Relaxed structures: amorphous La48Si47Ti5 oxynitride with 23% N

A learned potential made each cell by melting and quenching, and set its density. DFT then relaxed only the atoms.

A cell of the glass (La15N11O38Si15Ti), relaxed in r2SCAN:
80
Lattice="10.5195 0 0 0 10.5195 0 0 0 10.5195" pbc="T T T"
O 5.768 8.93 0.049
O 8.442 9.42 0.036
Si 6.953 10.077 0.033
O 1.156 1.878 0.301
O 1.313 9.318 0.282
La 8.321 7.02 0.591
Si 0.836 7.747 0.837
O 6.295 2.976 1.074
O 8.774 2.067 1.22
O 6.744 0.346 1.461
O 1.146 4.565 1.522
O 3.731 4.912 1.552
La 10.39 0.251 1.698
Si 7.239 1.898 1.827
N 2.199 7.228 1.766
O 8.495 5.02 2.016
O 10.147 8.133 1.97
La 2.864 2.406 2.078
Si 2.301 5.571 2.126
La 4.503 8.839 2.227
O 6.527 7.436 2.409
O 4.042 0.511 2.735
La 6.486 4.744 2.911
O 0.787 2.036 3.158
N 7.023 2.205 3.49
La 10.258 4.051 3.46
O 8.954 0.264 3.593
O 1.182 9.87 3.581
N 2.245 5.326 3.817
La 8.108 8.476 3.963
O 3.969 3.236 4.145
La 1.184 7.723 4.128
Si 7.79 1.042 4.438
O 9.712 6.42 4.54
O 3.973 8.663 4.497
La 4.708 1.073 4.831
O 6.743 10.349 4.839
Si 3.339 4.571 4.851
O 8.27 4.263 5.009
O 4.776 5.402 5.148
La 0.395 0.627 5.246
N 7.157 6.693 5.297
Si 8.583 5.811 5.537
O 8.474 1.577 5.83
O 9.486 9.134 5.839
N 0.22 3.169 5.955
Si 5.793 6.234 6.107
Si 3.689 8.454 6.062
O 2.662 4.34 6.333
O 2.269 7.734 6.273
N 2.438 1.568 6.381
Ti 9.048 3.296 6.609
O 4.884 7.483 6.726
Si 1.689 3.051 6.848
O 3.908 9.897 6.8
N 9.076 5.502 7.141
Si 3.47 0.835 7.52
O 4.853 1.687 7.52
O 6.277 5.429 7.496
La 8.708 9.587 7.9
Si 7.806 5.874 8.197
La 1.244 6.386 8.184
O 8.633 2.826 8.318
O 0.44 9.662 8.317
N 1.334 3.242 8.507
O 7.544 7.448 8.576
O 2.746 8.349 8.911
N 2.682 0.598 9.029
La 6.165 2.809 9.164
La 4.858 7.28 9.176
Si 1.789 9.633 9.216
O 6.895 0.508 9.258
O 3.01 5.692 9.528
Si 2.193 2.218 9.57
O 8.008 5.096 9.596
O 5.376 5.145 10.113
N 0.111 6.808 10.145
N 3.6 2.977 10.201
La 9.906 3.697 10.248
Si 3.867 4.623 10.402

A cell of the glass (La15N11O38Si14Ti2), relaxed in r2SCAN:
80
Lattice="10.498 0 0 0 10.498 0 0 0 10.498" pbc="T T T"
La 2.847 1.68 0.136
N 5.33 2.114 0.058
La 3.158 6.509 0.178
O 0.775 0.52 0.295
O 1.302 3.64 0.298
La 9.675 2.881 0.592
Si 9.941 10.334 0.946
O 5.619 4.963 0.962
Ti 5.251 9.021 1.101
O 6.639 0.179 1.179
Si 7.227 4.713 1.287
N 8.126 6.092 1.495
Si 5.503 1.299 1.561
N 9.963 8.815 1.617
O 4.243 0.184 1.669
Si 1.713 4.139 1.827
O 1.771 5.739 1.854
O 4.081 7.947 1.91
O 9.35 0.998 1.959
O 3.125 3.41 2.097
O 6.798 8.325 2.154
O 7.655 3.709 2.563
O 0.509 3.615 2.836
Si 7.607 7.034 2.798
N 5.792 1.84 3.098
Si 10.198 8.502 3.274
La 7.691 10.269 3.267
O 2.123 1.117 3.468
La 2.89 9.584 3.637
O 6.442 6.281 3.678
Si 6.967 2.816 3.784
N 8.847 7.569 3.837
O 1.122 7.884 3.783
O 9.94 9.867 4.182
La 3.683 2.893 4.318
La 0.193 5.472 4.478
La 0.182 1.629 4.595
N 8.066 1.946 4.733
O 6.107 3.903 4.722
Si 6.601 5.44 5.034
O 2.453 5.133 5.375
O 4.365 8.747 5.376
O 8.086 5.48 5.62
N 6.788 10.085 5.705
N 4.191 0.895 5.846
O 2.074 2.4 5.961
Si 7.7 0.994 6.122
O 10.337 3.823 6.12
O 5.536 6.013 6.134
Si 5.122 10.016 6.109
La 8.661 8.272 6.21
La 3.005 7.003 6.349
O 1.665 10.321 6.298
O 0.271 6.877 6.469
O 9.098 0.3 6.69
Si 2.726 1.037 6.695
O 7.133 1.892 7.365
La 8.498 3.959 7.534
Si 5.948 6.258 7.74
O 7.332 7.112 7.834
O 5.082 9.74 7.79
La 1.516 3.743 7.872
Si 0.26 6.791 8.109
N 2.446 1.458 8.336
N 4.583 7.02 8.341
La 0.318 0.193 8.355
O 6.195 4.759 8.352
O 1.796 6.496 8.541
O 10.13 8.253 8.506
O 9.821 5.635 8.74
O 10.031 2.53 8.769
Si 4.878 8.561 8.935
La 6.831 0.543 9.274
O 3.691 4.238 9.583
Ti 5.385 3.918 9.927
N 6.234 8.714 9.95
O 3.708 8.925 10.016
O 8.937 10.277 10.099
La 8.441 7.684 10.206
O 7.649 3.864 10.434

A cell of the glass (La15N11O38Si15Ti), relaxed in r2SCAN:
80
Lattice="10.5195 0 0 0 10.5195 0 0 0 10.5195" pbc="T T T"
Si 6.919 9.703 0.21
O 5.919 0.427 0.353
N 7.587 3.339 0.716
N 9.604 7.656 0.844
La 1.826 7.494 0.97
La 3.552 0.389 1.067
O 4.355 8.623 1.11
Si 9.059 9.175 1.258
O 6.019 5.527 1.399
Si 9.521 6.059 1.388
La 1.45 3.576 1.669
O 7.32 9.068 1.724
O 3.85 3.442 1.8
Si 7.161 4.468 1.988
O 0.462 5.804 2.143
O 1.546 1.325 2.341
La 7.398 1.349 2.308
O 1.953 9.354 2.49
N 9.739 10.123 2.47
N 8.438 5.452 2.573
La 5.796 7.357 2.85
Si 0.819 10.483 2.891
N 6.376 3.396 3.081
O 3.079 6.924 3.09
Si 4.724 3.596 3.187
O 5.284 0.498 3.283
O 1.917 4.537 3.908
O 4.538 5.044 3.987
Si 3.024 5.676 4.141
O 3.946 2.538 4.228
O 8.322 1.334 4.446
O 10.497 2.921 4.376
La 10.046 5.395 4.503
O 7.552 7.943 4.56
O 0.889 10.486 4.555
Si 4.808 1.181 4.675
La 2.691 8.67 4.974
O 5.07 7.974 5.167
La 9.09 9.667 5.211
Si 9.224 2.391 5.268
O 3.689 0.312 5.5
O 0.194 7.628 5.453
O 2.777 6.297 5.598
La 1.768 1.94 5.676
O 8.59 3.823 5.699
O 5.827 1.736 5.795
Si 6.545 7.986 5.887
O 9.841 1.456 6.479
O 6.903 9.39 6.666
La 6.464 4.025 6.759
O 6.887 6.725 6.865
Si 0.389 7.74 7.11
N 1.92 8.422 7.432
O 9.684 8.761 7.558
La 5.472 0.527 7.814
N 0.141 6.16 7.844
O 1.735 3.42 7.897
O 4.585 4.514 7.93
La 2.928 5.949 7.894
N 1.889 0.738 7.986
O 6.386 2.409 8.468
Si 2.265 9.653 8.606
La 9.945 0.829 8.841
La 8.327 7.162 8.845
Si 2.146 2.158 8.921
O 9.338 3.208 8.866
Ti 0.318 4.678 9.024
O 7.303 4.942 9.001
N 3.906 9.582 9.118
O 3.591 2.114 9.666
O 3.982 6.865 9.798
O 6.255 8.477 9.818
Si 8.352 4.025 9.892
Si 4.578 8.335 10.014
O 1.417 9.488 10.024
O 1.018 2.252 10.119
La 5.215 3.888 10.061
O 1.727 5.14 10.098
N 8.519 10.031 10.326
N 9.524 5.178 10.414

A cell of the glass (La14N12O37Si15Ti2), relaxed in r2SCAN:
80
Lattice="10.4738 0 0 0 10.4738 0 0 0 10.4738" pbc="T T T"
O 8.118 0.875 0.042
O 5.144 8.611 0.069
La 10.209 6.851 0.329
La 0.054 2.206 0.803
O 8.541 8.682 0.777
La 6.711 7.044 0.912
La 4.473 0.195 0.975
O 1.868 9.51 0.964
O 4.802 5.252 1.317
Si 8.249 10.202 1.274
O 2.429 1.855 1.372
O 5.112 2.684 1.632
O 0.205 4.849 1.687
O 2.063 6.974 1.675
O 9.511 0.346 2.127
O 8.669 3.225 2.079
Si 2.072 8.488 2.224
N 6.881 10.263 2.344
Si 4.655 4.064 2.396
O 8.363 5.878 2.483
Si 9.373 4.595 2.628
O 3.611 8.917 2.623
Si 2.408 2.252 2.938
O 3.117 3.816 3.085
La 7.055 2.142 3.279
O 0.909 8.519 3.323
N 6.035 7.631 3.434
N 0.863 2.128 3.559
O 5.58 4.151 3.725
O 3.507 1.297 3.758
Si 4.504 8.209 3.894
La 1.43 5.988 3.983
Ti 6.839 9.307 4.022
N 9.847 4.49 4.271
La 10.307 10.371 4.35
La 7.245 5.744 4.675
N 3.334 7.3 4.691
N 5.051 9.682 4.726
Si 0.221 3.095 4.868
O 7.85 0.537 4.972
O 8.324 8.36 4.993
Si 3.778 0.311 5.095
O 7.373 3.026 5.549
O 1.559 3.691 5.674
La 3.996 3.666 5.809
N 2.464 9.926 5.76
N 9.907 1.96 5.92
Si 2.823 8.231 6.072
O 4.335 1.36 6.218
Si 8.179 1.718 6.182
O 5.438 5.538 6.284
O 1.344 7.523 6.354
Si 8.295 7.987 6.634
O 8.271 6.354 6.671
O 3.1 5.395 7.26
O 9.687 8.453 7.345
O 7.001 8.608 7.306
Si 4.501 6.297 7.374
N 3.947 7.909 7.362
La 1.437 1.475 7.591
N 7.687 1.248 7.71
La 5.313 9.976 7.747
Si 0.528 7.549 7.798
O 3.05 2.995 8.127
La 8.714 4.617 8.242
N 0.319 5.955 8.35
Ti 1.702 4.585 8.465
O 0.357 3.275 8.864
O 5.099 5.924 8.884
N 1.223 8.311 9.157
Si 7.243 1.616 9.27
O 3.087 10.337 9.301
O 7.154 3.231 9.534
O 0.588 0.54 9.622
O 5.67 1.136 9.572
La 4.709 3.651 9.764
Si 1.63 9.802 9.806
O 2.54 4.946 9.974
O 8.315 5.989 10.01
La 3.395 7.213 9.999

A cell of the glass (La15N11O38Si14Ti2), relaxed in r2SCAN:
80
Lattice="10.498 0 0 0 10.498 0 0 0 10.498" pbc="T T T"
Si 0.637 5.712 0.028
N 0.624 3.988 0.066
O 0.131 9.565 0.354
O 7.015 4.224 0.569
O 6.917 7.583 0.63
Si 5.561 8.467 0.742
O 5.675 10.114 0.721
Si 6.185 2.812 0.815
La 4.783 5.514 0.924
La 2.303 2.389 1.085
O 0.949 6.515 1.444
O 2.414 10.293 1.441
La 9.048 8.029 1.466
N 4.734 3.203 1.62
O 7.293 1.918 1.723
Si 0.78 10.238 1.699
O 0.303 1.25 2.006
La 9.283 3.557 2.198
O 4.814 8.213 2.184
O 8.716 5.983 2.722
O 0.365 9.171 2.865
O 6.035 6.023 3.035
Si 7.487 1.076 3.146
O 3.513 5.707 3.097
O 7.979 10.042 3.066
O 1.026 3.818 3.16
La 4.136 10.404 3.168
O 2.861 1.977 3.594
Si 7.476 5.678 3.742
La 1.253 6.362 3.769
Ti 4.582 7.185 3.828
O 8.711 1.887 3.879
O 6.062 1.22 3.968
O 7.392 4.07 3.984
La 4.877 3.731 4.067
O 2.984 8.267 4.1
Si 1.756 2.965 4.346
La 10 10.454 4.706
O 9.996 5.302 5.053
N 5.43 8.319 5.13
O 0.747 2.13 5.321
O 2.721 3.885 5.312
N 7.544 6.458 5.262
O 4.878 5.87 5.548
O 3.925 0.046 5.603
N 9.818 8.013 5.763
Si 9.156 6.46 5.903
Ti 3.094 8.913 5.908
Si 6.077 6.976 6.024
La 6.317 0.005 6.251
La 8.951 3.314 6.272
O 1.817 7.142 6.304
N 1.46 9.777 6.271
O 8.559 0.717 6.562
Si 0.665 8.287 6.732
La 2.58 1.595 7.072
O 4.872 2.299 7.226
O 9.076 5.698 7.346
La 3.115 5.461 7.474
N 6.156 7.207 7.694
O 3.634 8.322 7.688
O 7.051 3.657 7.798
O 1.654 3.784 7.913
O 0.413 8.532 8.319
O 9.773 2.732 8.409
Si 5.665 3.064 8.438
Si 5.118 8.323 8.476
N 5.66 9.945 8.482
La 9.772 0.275 8.72
O 4.824 4.37 9.037
Si 0.735 3.066 9.084
La 7.64 5.685 9.071
N 1.514 1.539 9.33
O 1.879 6.218 9.543
Si 6.344 0.277 9.79
N 5.971 1.975 9.797
La 2.157 8.533 9.877
O 7.927 10.472 9.937
N 4.56 7.826 10.038
O 9.628 6.326 10.231

A cell of the glass (La15N11O36Si14Ti), relaxed in r2SCAN:
77
Lattice="10.4003 0 0 0 10.4003 0 0 0 10.4003" pbc="T T T"
La 8.675 0.842 0.211
O 4.126 2.579 0.194
La 9.734 4.834 0.595
N 6.608 3.748 0.751
O 7.738 9.181 0.79
Si 7.973 7.593 0.875
O 0.639 0.106 1.031
La 1.524 7.985 1.049
La 5.325 9.71 1.149
O 1.241 5.497 1.439
O 6.5 7.008 1.377
O 2.024 2.198 1.616
O 9.357 7.17 1.598
O 9.794 2.383 1.742
La 3.167 4.233 1.731
Si 0.7 1.398 2.077
Si 6.845 4.044 2.415
O 8.352 4.661 2.755
O 4.301 7.712 2.846
O 4.855 0.81 3.049
N 5.597 4.954 3.23
Ti 5.792 6.858 3.248
O 6.945 2.597 3.288
O 1.343 7.614 3.315
O 7.417 7.867 3.623
N 0.592 1.091 3.712
O 7.327 0.174 3.792
Si 6.132 1.3 3.887
La 9.836 6.577 3.894
La 9.449 2.842 4.403
O 0.917 4.54 4.416
O 9.482 9.148 4.356
Si 7.833 9.178 4.498
O 3.237 3.272 4.919
Si 0.181 10.33 4.869
La 2.811 7.648 4.985
La 3.265 0.907 5.29
O 1.626 9.697 5.284
O 5.65 1.693 5.398
O 5.416 6.902 5.351
O 4.533 9.294 5.461
Si 2.002 4.162 5.579
La 5.366 4.351 5.64
O 9.005 5.715 5.958
N 7.226 8.977 6.047
N 9.766 0.799 6.068
O 7.701 3.408 6.102
O 2.932 5.45 6.116
Si 5.649 8.344 6.225
O 0.417 7.708 6.609
N 1.276 3.446 6.913
Si 8.242 4.679 6.93
O 6.988 5.568 7.471
La 6.432 0.696 7.604
O 2.792 8.205 7.637
Si 9.933 0.473 7.696
La 8.614 7.64 7.666
O 3.858 0.341 7.792
Si 1.151 8.301 7.934
N 5.426 8.457 7.943
O 0.852 9.912 8.117
Si 0.23 3.275 8.205
O 9.255 4.277 8.179
Si 3.946 9.178 8.443
O 8.63 10.073 8.358
La 2.276 5.592 8.53
O 5.702 3.305 8.61
N 10.173 1.763 8.755
N 0.755 7.314 9.238
O 1.029 3.886 9.527
La 5.941 5.641 9.626
La 2.323 1.204 9.748
O 8.085 6.794 9.838
N 6.354 1.039 10.029
Si 5.707 2.619 10.124
N 3.5 9.37 10.092
O 3.733 5.617 10.258
